Relaxed structures from a DFT study of Sn in place of Ti at the head-to-tail 90° domain wall on (101) in tetragonal PbTiO3

They can include metastable forms and reference structures, such as a clean host or a free molecule. Learned potentials proposed many of the starting structures, and made any amorphous part.

The defect with the wall at one place (O156Pb52SnTi51), relaxed in r2SCAN+rVV10:
260
Lattice="5.7218 7.7498 0 -5.7218 7.7498 0 3.587 -0.0001 37.0891" pbc="T T T"
O -4.203 5.813 0.409
O 1.519 5.813 0.407
O -4.202 9.688 0.408
O 1.52 9.688 0.408
O -1.329 1.938 0.463
O -1.33 5.813 0.465
O -1.329 9.688 0.463
O -1.33 13.563 0.463
O 0.123 3.876 1.831
O 0.123 7.751 1.831
O 5.844 7.751 1.831
O 0.123 11.626 1.831
Ti -0.068 1.938 2.087
Ti -0.069 5.813 2.087
Ti -0.068 9.688 2.087
Ti -0.068 13.563 2.087
Pb 2.691 3.876 2.215
Pb -3.031 7.751 2.215
Pb 2.691 7.751 2.215
Pb 2.691 11.626 2.215
O 1.474 1.938 3.264
O -1.388 5.813 3.28
O 1.474 5.813 3.264
O 4.334 5.813 3.279
O -1.388 9.688 3.279
O 1.474 9.688 3.264
O 4.333 9.688 3.279
O 1.474 13.563 3.264
O 2.796 3.876 4.68
O -2.926 7.751 4.68
O 2.796 7.751 4.68
O 2.796 11.626 4.68
Ti -3.173 5.813 4.947
Ti 2.549 5.813 4.947
Ti -3.173 9.688 4.947
Ti 2.549 9.688 4.947
Pb -0.43 3.876 5.057
Pb -0.43 7.75 5.057
Pb 5.292 7.75 5.057
Pb -0.43 11.626 5.057
O 1.241 1.938 6.126
O -1.612 5.813 6.119
O 1.24 5.813 6.126
O 4.11 5.813 6.119
O -1.611 9.688 6.119
O 1.241 9.688 6.126
O 4.11 9.688 6.119
O 1.24 13.563 6.126
O -0.3 3.876 7.541
O -0.3 7.751 7.541
O 5.421 7.751 7.541
O -0.3 11.625 7.541
Ti -0.554 1.938 7.802
Ti -0.554 5.813 7.802
Ti -0.554 9.688 7.802
Ti -0.554 13.563 7.802
Pb 2.187 3.876 7.919
Pb -3.535 7.75 7.919
Pb 2.187 7.751 7.919
Pb 2.187 11.626 7.919
O 1.015 1.938 8.973
O -1.862 5.813 8.984
O 1.015 5.813 8.973
O 3.86 5.813 8.983
O -1.862 9.688 8.983
O 1.015 9.688 8.973
O 3.86 9.688 8.983
O 1.015 13.563 8.973
O 2.322 3.875 10.397
O -3.4 7.75 10.397
O 2.322 7.751 10.397
O 2.322 11.626 10.397
Ti 2.081 1.938 10.659
Ti 2.081 5.813 10.659
Ti 2.081 9.688 10.659
Ti 2.081 13.563 10.659
Pb -0.906 3.876 10.769
Pb -0.906 7.75 10.769
Pb 4.815 7.751 10.768
Pb -0.906 11.625 10.768
O 0.765 1.938 11.842
O -2.079 5.813 11.827
O 0.765 5.813 11.841
O 3.643 5.813 11.825
O -2.079 9.688 11.826
O 0.765 9.688 11.842
O 3.643 9.688 11.826
O 0.765 13.563 11.842
O -0.755 3.875 13.236
O -0.755 7.751 13.236
O 4.966 7.75 13.235
O -0.756 11.625 13.235
Ti -0.932 5.813 13.512
Ti 4.789 5.813 13.51
Ti -0.933 9.688 13.512
Ti 4.789 9.688 13.512
Pb 1.811 3.874 13.596
Pb -3.911 7.75 13.597
Pb 1.811 7.752 13.596
Pb 1.811 11.626 13.597
O 0.579 1.936 14.648
O 0.581 5.813 14.645
O 0.579 9.69 14.648
O 0.578 13.563 14.648
O -2.29 5.813 14.71
O 3.429 5.813 14.704
O -2.292 9.687 14.707
O 3.43 9.689 14.707
O 1.978 3.874 16.071
O -3.742 7.749 16.072
O 1.978 7.752 16.071
O 1.979 11.627 16.072
Ti 2.167 1.936 16.33
Ti 2.164 5.813 16.326
Ti 2.167 9.689 16.33
Ti 2.17 13.563 16.332
Pb -0.597 3.874 16.457
Pb 5.126 7.747 16.452
Pb -0.597 7.751 16.457
Pb -0.595 11.628 16.452
O 0.627 1.937 17.504
O -2.235 5.813 17.529
O 0.622 5.813 17.497
O 3.486 5.813 17.518
O -2.231 9.688 17.521
O 0.627 9.689 17.504
O 3.49 9.688 17.521
O 0.627 13.563 17.505
O -0.687 3.874 18.923
O 5.03 7.749 18.919
O -0.687 7.751 18.923
O -0.692 11.627 18.919
Ti -0.442 5.813 19.187
Ti 5.285 5.813 19.189
Ti -0.448 9.694 19.184
Ti 5.274 9.682 19.184
Pb 2.535 3.872 19.291
Pb -3.184 7.745 19.318
Pb 2.535 7.754 19.291
Pb 2.538 11.631 19.318
O 0.883 5.813 20.343
O 0.862 1.93 20.367
O -1.988 5.813 20.386
O 3.725 5.813 20.357
O -1.999 9.679 20.364
O 0.862 9.695 20.367
O 3.723 9.696 20.364
O 0.872 13.563 20.369
O 2.405 3.869 21.767
O -3.291 7.738 21.798
O 2.405 7.757 21.766
O 2.431 11.637 21.798
Ti 2.669 5.813 22.027
Ti 2.664 1.941 22.057
Pb -0.074 3.811 22.11
Pb -0.074 7.815 22.11
Ti 2.664 9.685 22.057
Ti 2.687 13.563 22.079
Pb 5.642 7.736 22.178
Pb -0.08 11.639 22.178
O 1.093 5.813 23.148
O 1.091 1.917 23.216
O 3.961 5.813 23.226
O -1.754 9.715 23.232
O 1.091 9.709 23.216
O 3.968 9.66 23.232
O 1.116 13.563 23.234
O -1.718 5.812 23.277
O -0.268 3.808 24.609
O 5.5 7.738 24.648
O -0.269 7.818 24.609
O -0.222 11.637 24.648
Sn -0.063 5.813 24.832
Ti 5.743 5.813 24.925
Ti -0.009 9.711 24.915
Ti 5.713 9.665 24.915
Pb 2.954 3.919 25.073
Pb 2.954 7.707 25.073
Pb -2.8 7.808 25.068
Pb 2.922 11.568 25.068
O 1.311 1.938 26.091
O -1.637 5.813 26.108
O 4.192 5.813 26.1
O -1.561 9.703 26.1
O 1.311 9.688 26.091
O 4.161 9.673 26.1
O 1.312 13.563 26.119
O 1.417 5.813 26.161
O 2.871 3.869 27.538
O -2.88 7.759 27.529
O 2.871 7.757 27.538
O 2.841 11.617 27.529
Ti 3.117 1.935 27.799
Ti 3.096 5.813 27.776
Ti 3.117 9.691 27.799
Ti 3.095 13.563 27.791
Pb 0.386 3.901 27.896
Pb 0.386 7.726 27.896
Pb 6.072 7.752 27.918
Pb 0.35 11.624 27.919
O 1.544 1.948 28.959
O -1.31 5.813 28.963
O 1.552 5.813 28.978
O 4.412 5.813 28.961
O -1.3 9.682 28.978
O 1.544 9.678 28.959
O 4.422 9.694 28.978
O 1.534 13.563 28.961
O 0.243 3.88 30.388
O 0.243 7.746 30.388
O 5.964 7.752 30.384
O 0.242 11.624 30.384
Ti 0.498 9.682 30.645
Ti 6.22 9.694 30.645
Ti 0.5 5.813 30.659
Ti 6.217 5.813 30.65
Pb 3.479 3.878 30.764
Pb 3.479 7.748 30.764
Pb -2.241 7.75 30.765
Pb 3.48 11.626 30.765
O 1.808 1.94 31.825
O -1.071 5.813 31.822
O 1.809 5.813 31.838
O 4.652 5.813 31.818
O -1.068 9.686 31.819
O 1.808 9.686 31.825
O 4.654 9.69 31.819
O 1.806 13.563 31.828
O 3.355 3.875 33.245
O -2.37 7.75 33.245
O 3.355 7.751 33.245
O 3.352 11.626 33.245
Ti 3.597 1.938 33.506
Ti 3.594 5.813 33.509
Ti 3.597 9.688 33.506
Ti 3.595 13.563 33.51
Pb 0.861 3.874 33.618
Pb 0.861 7.753 33.618
Pb 6.582 7.752 33.616
Pb 0.861 11.624 33.615
O 2.035 1.938 34.672
O -0.809 5.813 34.691
O 2.037 5.813 34.676
O 4.914 5.813 34.689
O -0.808 9.687 34.69
O 2.035 9.688 34.672
O 4.914 9.689 34.69
O 2.035 13.563 34.673
O 0.718 3.876 36.084
O 0.718 7.75 36.084
O 6.44 7.751 36.083
O 0.718 11.625 36.083
Pb 3.868 3.876 36.444
Ti 0.892 5.813 36.362
Ti 6.614 5.813 36.36
Pb -1.854 7.751 36.445
Pb 3.868 7.75 36.444
Ti 0.893 9.688 36.361
Ti 6.615 9.688 36.361
Pb 3.868 11.625 36.445

The defect with the wall at one place (O156Pb52SnTi51), relaxed in r2SCAN+rVV10:
260
Lattice="5.7218 7.7498 0 -5.7218 7.7498 0 2.1353 -0.0001 37.0891" pbc="T T T"
O 1.092 1.936 0.381
O -1.758 5.813 0.437
O 1.09 5.813 0.378
O 3.961 5.813 0.443
O -1.758 9.689 0.439
O 1.092 9.69 0.381
O 3.964 9.688 0.439
O 1.093 13.563 0.381
O -0.307 3.874 1.804
O 5.413 7.75 1.805
O -0.307 7.752 1.804
O -0.309 11.627 1.805
Ti -0.498 1.937 2.063
Ti -0.495 5.813 2.058
Ti -0.498 9.69 2.063
Ti -0.501 13.563 2.065
Pb 2.265 3.875 2.19
Pb -3.457 7.748 2.185
Pb 2.265 7.752 2.19
Pb 2.264 11.629 2.185
O 1.043 1.937 3.237
O 1.048 5.813 3.23
O 1.043 9.69 3.237
O 1.043 13.563 3.237
O -1.816 5.813 3.25
O 3.904 5.813 3.262
O -1.821 9.688 3.255
O 3.901 9.688 3.254
O 2.356 3.875 4.656
O -3.36 7.749 4.652
O 2.356 7.752 4.656
O 2.361 11.627 4.652
Ti -3.616 5.813 4.922
Ti 2.111 5.813 4.92
Ti -3.605 9.682 4.917
Ti 2.117 9.694 4.917
Pb -0.866 3.873 5.025
Pb -0.866 7.754 5.025
Pb 4.852 7.745 5.051
Pb -0.869 11.631 5.051
O 0.807 1.931 6.101
O -2.056 5.813 6.09
O 0.786 5.813 6.076
O 3.657 5.813 6.119
O -2.054 9.696 6.097
O 0.806 9.696 6.101
O 3.668 9.68 6.097
O 0.797 13.563 6.102
O -0.736 3.869 7.5
O 4.96 7.739 7.532
O -0.736 7.757 7.5
O -0.762 11.638 7.532
Pb 1.743 3.811 7.843
Ti -1 5.813 7.761
Ti 4.704 5.813 7.812
Pb 1.743 7.815 7.843
Ti -0.995 9.685 7.79
Ti 4.727 9.691 7.79
Pb -3.973 7.737 7.911
Pb 1.748 11.64 7.911
O 0.577 1.918 8.949
O 0.576 5.813 8.881
O 0.577 9.709 8.949
O -2.292 5.813 8.96
O 3.386 5.813 9.011
O -2.299 9.66 8.965
O 3.422 9.716 8.965
O 0.553 13.563 8.967
O 1.938 3.808 10.342
O 1.937 7.818 10.342
O -3.832 7.739 10.381
O 1.89 11.638 10.381
Ti 1.677 1.915 10.648
Sn 1.731 5.813 10.565
Ti 1.677 9.711 10.648
Ti 1.648 13.563 10.659
Pb -1.286 3.919 10.806
Pb -1.286 7.707 10.806
Pb 4.468 7.808 10.801
Pb -1.254 11.568 10.8
O 0.358 1.938 11.824
O -2.524 5.813 11.833
O 3.305 5.813 11.841
O -2.492 9.673 11.833
O 0.358 9.688 11.824
O 3.23 9.703 11.833
O 0.251 5.813 11.894
O 0.357 13.563 11.852
O -1.203 3.869 13.271
O -1.203 7.757 13.271
O 4.549 7.759 13.262
O -1.173 11.617 13.262
Ti -1.427 5.813 13.509
Ti 4.295 5.813 13.524
Ti -1.448 9.691 13.532
Ti 4.274 9.685 13.532
Pb 1.282 3.9 13.629
Pb 1.282 7.725 13.629
Pb -4.403 7.751 13.652
Pb 1.318 11.624 13.652
O 0.124 1.948 14.692
O -2.743 5.813 14.694
O 0.117 5.813 14.711
O 2.978 5.813 14.696
O -2.753 9.694 14.711
O 0.124 9.678 14.692
O 2.968 9.682 14.712
O 0.134 13.563 14.695
O 1.426 3.88 16.121
O 1.426 7.746 16.121
O -4.295 7.752 16.117
O 1.427 11.624 16.117
Ti 1.17 1.944 16.378
Ti 1.169 5.813 16.392
Ti 1.17 9.681 16.378
Ti 1.174 13.563 16.383
Pb -1.81 3.877 16.497
Pb -1.81 7.748 16.497
Pb 3.91 7.75 16.498
Pb -1.812 11.625 16.498
O -0.139 1.94 17.558
O -2.983 5.813 17.551
O -0.14 5.813 17.572
O 2.74 5.813 17.555
O -2.985 9.69 17.553
O -0.139 9.686 17.558
O 2.737 9.686 17.553
O -0.137 13.563 17.561
O -1.685 3.875 18.979
O -1.685 7.751 18.979
O 4.039 7.75 18.978
O -1.683 11.625 18.978
Ti -1.925 5.813 19.242
Ti 3.796 5.813 19.243
Ti -1.928 9.688 19.239
Ti 3.794 9.688 19.239
Pb 6.531 7.751 19.349
Pb 0.809 11.624 19.349
Pb 0.808 3.873 19.351
Pb 0.809 7.752 19.351
O 2.478 1.938 20.423
O -0.367 5.813 20.409
O 2.478 5.813 20.424
O 5.357 5.813 20.406
O -0.365 9.687 20.405
O 2.478 9.687 20.423
O 5.356 9.688 20.405
O 2.478 13.563 20.422
O 0.952 3.875 21.817
O 0.952 7.75 21.817
O 6.674 7.75 21.816
O 0.952 11.625 21.816
Ti 0.777 1.938 22.094
Ti 0.778 5.813 22.095
Ti 0.777 9.688 22.094
Ti 0.778 13.563 22.093
Pb 3.524 3.875 22.177
Pb -2.198 7.75 22.177
Pb 3.524 7.751 22.177
Pb 3.524 11.626 22.177
O 2.286 1.938 23.23
O 2.286 5.813 23.231
O 2.285 9.688 23.23
O 2.286 13.563 23.229
O -0.587 5.813 23.287
O 5.135 5.813 23.285
O -0.587 9.688 23.285
O 5.134 9.687 23.285
O 3.683 3.875 24.653
O -2.039 7.75 24.653
O 3.683 7.75 24.653
O 3.683 11.625 24.653
Ti -1.847 5.813 24.909
Ti 3.874 5.813 24.909
Ti -1.847 9.688 24.909
Ti 3.874 9.688 24.909
Pb 1.115 3.875 25.037
Pb 1.115 7.751 25.037
Pb 6.837 7.75 25.037
Pb 1.115 11.626 25.037
O 2.332 1.938 26.086
O -0.528 5.813 26.102
O 2.332 5.813 26.086
O 5.194 5.813 26.101
O -0.528 9.688 26.102
O 2.332 9.688 26.086
O 5.194 9.688 26.102
O 2.332 13.563 26.086
O 1.01 3.876 27.502
O 1.01 7.75 27.502
O 6.732 7.75 27.502
O 1.01 11.625 27.502
Ti 1.257 1.938 27.769
Ti 1.258 5.813 27.769
Ti 1.257 9.688 27.769
Ti 1.257 13.563 27.769
Pb 4.236 3.876 27.879
Pb -1.485 7.75 27.88
Pb 4.236 7.75 27.879
Pb 4.236 11.626 27.88
O 2.566 1.938 28.948
O -0.304 5.813 28.941
O 2.566 5.813 28.948
O 5.418 5.813 28.941
O -0.304 9.688 28.941
O 2.566 9.688 28.948
O 5.418 9.688 28.941
O 2.566 13.563 28.948
O 4.107 3.876 30.363
O -1.614 7.75 30.363
O 4.107 7.75 30.363
O 4.107 11.625 30.363
Ti -1.361 5.813 30.624
Ti 4.361 5.813 30.624
Ti -1.361 9.688 30.624
Ti 4.361 9.688 30.624
Pb 1.62 3.876 30.741
Pb 1.62 7.751 30.741
Pb 7.342 7.75 30.741
Pb 1.62 11.626 30.741
O 2.792 1.938 31.796
O -0.053 5.813 31.805
O 2.792 5.813 31.795
O 5.669 5.813 31.805
O -0.053 9.688 31.805
O 2.792 9.688 31.796
O 5.669 9.688 31.805
O 2.792 13.563 31.796
O 1.486 3.875 33.219
O 1.486 7.751 33.219
O 7.207 7.75 33.219
O 1.486 11.626 33.219
Ti 1.726 1.938 33.481
Ti 1.726 5.813 33.481
Ti 1.726 9.688 33.481
Ti 1.727 13.563 33.482
Pb 4.713 3.876 33.591
Pb -1.008 7.751 33.59
Pb 4.713 7.75 33.591
Pb 4.713 11.625 33.59
O 0.164 5.813 34.647
O 5.887 5.813 34.649
O 0.164 9.688 34.648
O 5.886 9.688 34.648
O 3.042 1.938 34.664
O 3.043 5.813 34.664
O 3.042 9.688 34.664
O 3.043 13.563 34.665
O 4.562 3.876 36.057
O -1.159 7.751 36.056
O 4.562 7.751 36.057
O 4.563 11.626 36.056
Ti -0.983 5.813 36.332
Ti 4.738 5.813 36.334
Ti -0.983 9.688 36.334
Ti 4.738 9.688 36.334
Pb 1.995 3.874 36.418
Pb 1.995 7.752 36.418
Pb 7.717 7.75 36.419
Pb 1.995 11.626 36.419

The defect with the wall at one place (O156Pb52SnTi51), relaxed in r2SCAN+rVV10:
260
Lattice="5.7218 7.7498 0 -5.7218 7.7498 0 3.587 -0.0001 37.0891" pbc="T T T"
O -4.195 5.813 0.403
O 1.527 5.813 0.404
O -4.194 9.688 0.403
O 1.527 9.688 0.403
O -1.322 1.938 0.459
O -1.322 5.813 0.459
O -1.322 9.688 0.459
O -1.322 13.563 0.459
O 0.129 3.876 1.826
O 0.129 7.75 1.826
O 5.851 7.751 1.826
O 0.129 11.625 1.826
Ti -0.062 1.938 2.083
Ti -0.062 5.813 2.083
Ti -0.062 9.688 2.083
Ti -0.061 13.563 2.083
Pb 2.698 3.876 2.212
Pb -3.023 7.751 2.212
Pb 2.698 7.75 2.212
Pb 2.698 11.625 2.212
O 1.48 1.938 3.26
O -1.382 5.813 3.275
O 1.48 5.813 3.261
O 4.34 5.813 3.275
O -1.382 9.688 3.275
O 1.48 9.688 3.26
O 4.34 9.688 3.275
O 1.48 13.563 3.259
O 2.8 3.876 4.676
O -2.922 7.751 4.676
O 2.8 7.75 4.676
O 2.8 11.625 4.676
Ti -3.169 5.813 4.943
Ti 2.552 5.813 4.944
Ti -3.169 9.688 4.944
Ti 2.552 9.688 4.944
Pb -0.426 3.875 5.054
Pb -0.427 7.751 5.054
Pb 5.296 7.75 5.054
Pb -0.426 11.626 5.054
O 1.243 1.939 6.123
O -1.609 5.813 6.116
O 1.243 5.813 6.124
O 4.113 5.813 6.116
O -1.608 9.688 6.115
O 1.243 9.688 6.123
O 4.113 9.688 6.115
O 1.243 13.563 6.121
O -0.3 3.876 7.539
O -0.3 7.75 7.539
O 5.423 7.751 7.538
O -0.299 11.625 7.538
Ti -0.553 1.938 7.8
Ti -0.553 5.813 7.8
Ti -0.553 9.688 7.8
Ti -0.552 13.563 7.799
Pb 2.188 3.877 7.918
Pb 2.187 7.749 7.918
Pb -3.534 7.752 7.915
Pb 2.188 11.624 7.915
O 1.015 1.94 8.971
O -1.863 5.813 8.98
O 1.014 5.813 8.974
O 3.862 5.813 8.982
O -1.863 9.689 8.979
O 1.015 9.687 8.971
O 3.859 9.687 8.979
O 1.017 13.563 8.966
O 2.32 3.877 10.396
O 2.32 7.75 10.396
O -3.401 7.752 10.392
O 2.32 11.624 10.392
Ti 2.081 1.94 10.657
Ti 2.081 5.813 10.663
Ti 2.081 9.686 10.657
Ti 2.085 13.563 10.653
Pb -0.903 3.877 10.762
Pb -0.903 7.749 10.762
Pb 4.819 7.748 10.766
Pb -0.903 11.628 10.766
O 0.764 1.939 11.841
O -2.079 5.813 11.822
O 0.762 5.813 11.845
O 3.64 5.813 11.828
O -2.079 9.686 11.822
O 0.764 9.687 11.841
O 3.643 9.69 11.822
O 0.761 13.563 11.829
O -0.752 3.878 13.229
O -0.752 7.748 13.229
O 4.972 7.753 13.232
O -0.75 11.623 13.232
Ti -0.905 5.813 13.504
Ti 4.811 5.813 13.51
Ti -0.917 9.681 13.499
Ti 4.805 9.695 13.499
Pb 1.845 3.88 13.611
Pb 1.845 7.746 13.612
Pb -3.88 7.753 13.581
Pb 1.842 11.623 13.581
O 0.586 1.944 14.649
O 0.586 9.682 14.649
O 0.606 13.563 14.617
O -2.277 5.813 14.694
O 0.596 5.813 14.654
O 3.454 5.813 14.719
O -2.279 9.696 14.698
O 3.443 9.68 14.698
O -3.737 7.756 16.046
O 1.984 11.62 16.046
O 2.013 3.887 16.076
O 2.013 7.739 16.076
Ti 2.176 1.934 16.336
Ti 2.176 9.692 16.336
Ti 2.184 13.563 16.303
Ti 2.196 5.813 16.356
Pb 5.143 7.828 16.394
Pb -0.579 11.548 16.394
Pb -0.587 3.89 16.465
Pb -0.587 7.735 16.465
O 0.636 13.563 17.433
O 0.634 1.961 17.501
O -2.23 5.813 17.511
O 0.658 5.813 17.519
O -2.222 9.659 17.515
O 0.634 9.665 17.501
O 3.499 9.717 17.515
O 3.531 5.813 17.564
O -0.698 3.888 18.922
O -0.698 7.738 18.922
O 4.978 7.82 18.883
O -0.744 11.556 18.883
Sn 5.171 5.813 19.102
Ti -0.466 5.813 19.207
Ti -0.496 9.664 19.199
Ti 5.226 9.712 19.199
Pb 2.437 3.818 19.341
Pb -3.258 7.704 19.348
Pb 2.436 7.807 19.342
Pb 2.464 11.672 19.347
O 0.827 1.939 20.372
O -2.011 5.813 20.38
O 0.827 5.813 20.398
O 3.605 5.813 20.39
O -2.041 9.672 20.381
O 0.827 9.687 20.372
O 3.681 9.704 20.381
O 0.933 13.563 20.433
O 2.355 3.866 21.808
O -3.337 7.757 21.815
O 2.355 7.76 21.808
O 2.384 11.619 21.815
Ti 2.628 1.941 22.077
Ti 2.61 5.813 22.069
Ti 2.629 9.685 22.077
Ti 2.608 13.563 22.056
Pb -0.137 3.875 22.199
Pb 5.619 7.725 22.174
Pb -0.137 7.751 22.199
Pb -0.102 11.651 22.175
O 1.057 1.928 23.238
O -1.799 5.813 23.24
O 1.047 5.813 23.241
O 3.924 5.813 23.243
O 1.057 9.698 23.238
O -1.789 9.693 23.258
O 3.933 9.682 23.258
O 1.064 13.563 23.256
O -0.248 3.874 24.663
O 5.474 7.746 24.666
O -0.248 7.752 24.663
O -0.248 11.63 24.666
Ti 0.007 5.813 24.928
Ti 5.732 5.813 24.937
Ti 0.01 9.694 24.922
Ti 5.731 9.681 24.922
Pb 2.988 3.876 25.045
Pb -2.735 7.749 25.045
Pb 2.988 7.75 25.045
Pb 2.987 11.627 25.045
O 1.315 1.936 26.105
O -1.559 5.813 26.097
O 1.313 5.813 26.108
O 4.162 5.813 26.1
O -1.557 9.69 26.098
O 1.315 9.69 26.105
O 4.165 9.686 26.098
O 1.316 13.563 26.118
O 2.861 3.876 27.525
O -2.858 7.751 27.525
O 2.861 7.75 27.525
O 2.864 11.625 27.525
Ti 3.122 1.938 27.784
Ti 3.119 5.813 27.787
Ti 3.122 9.688 27.784
Ti 3.119 13.563 27.787
Pb 0.377 3.874 27.903
Pb 0.377 7.752 27.903
Pb 6.1 7.752 27.906
Pb 0.378 11.624 27.906
O 1.553 1.938 28.956
O -1.295 5.813 28.966
O 1.552 5.813 28.956
O 4.426 5.813 28.967
O -1.295 9.689 28.966
O 1.553 9.688 28.956
O 4.427 9.687 28.966
O 1.554 13.563 28.959
O 0.253 3.875 30.382
O 0.253 7.751 30.382
O 5.975 7.75 30.384
O 0.254 11.625 30.384
Ti 0.509 5.813 30.644
Ti 6.232 5.813 30.646
Ti 0.51 9.688 30.645
Ti 6.232 9.688 30.645
Pb 3.491 3.875 30.761
Pb -2.231 7.751 30.761
Pb 3.491 7.75 30.761
Pb 3.491 11.625 30.761
O 1.82 1.939 31.823
O -1.058 5.813 31.815
O 1.819 5.813 31.823
O 4.664 5.813 31.816
O -1.058 9.688 31.815
O 1.82 9.687 31.823
O 4.664 9.688 31.815
O 1.82 13.563 31.825
O 3.363 3.876 33.241
O -2.358 7.75 33.241
O 3.363 7.75 33.241
O 3.363 11.625 33.24
Ti 3.606 1.938 33.503
Ti 3.606 5.813 33.503
Ti 3.606 9.688 33.503
Ti 3.606 13.563 33.503
Pb 0.871 3.876 33.612
Pb 0.871 7.75 33.612
Pb 6.593 7.751 33.613
Pb 0.871 11.625 33.612
O 2.045 1.938 34.669
O -0.799 5.813 34.685
O 2.045 5.813 34.669
O 4.923 5.813 34.686
O -0.799 9.688 34.686
O 2.045 9.688 34.669
O 4.923 9.688 34.686
O 2.045 13.563 34.669
O 0.726 3.876 36.079
O 0.726 7.75 36.079
O 6.448 7.75 36.079
O 0.726 11.625 36.079
Pb 3.877 3.876 36.441
Ti 0.901 5.813 36.356
Ti 6.623 5.813 36.356
Pb -1.845 7.75 36.44
Pb 3.877 7.751 36.44
Ti 0.901 9.688 36.356
Ti 6.623 9.688 36.356
Pb 3.877 11.625 36.44
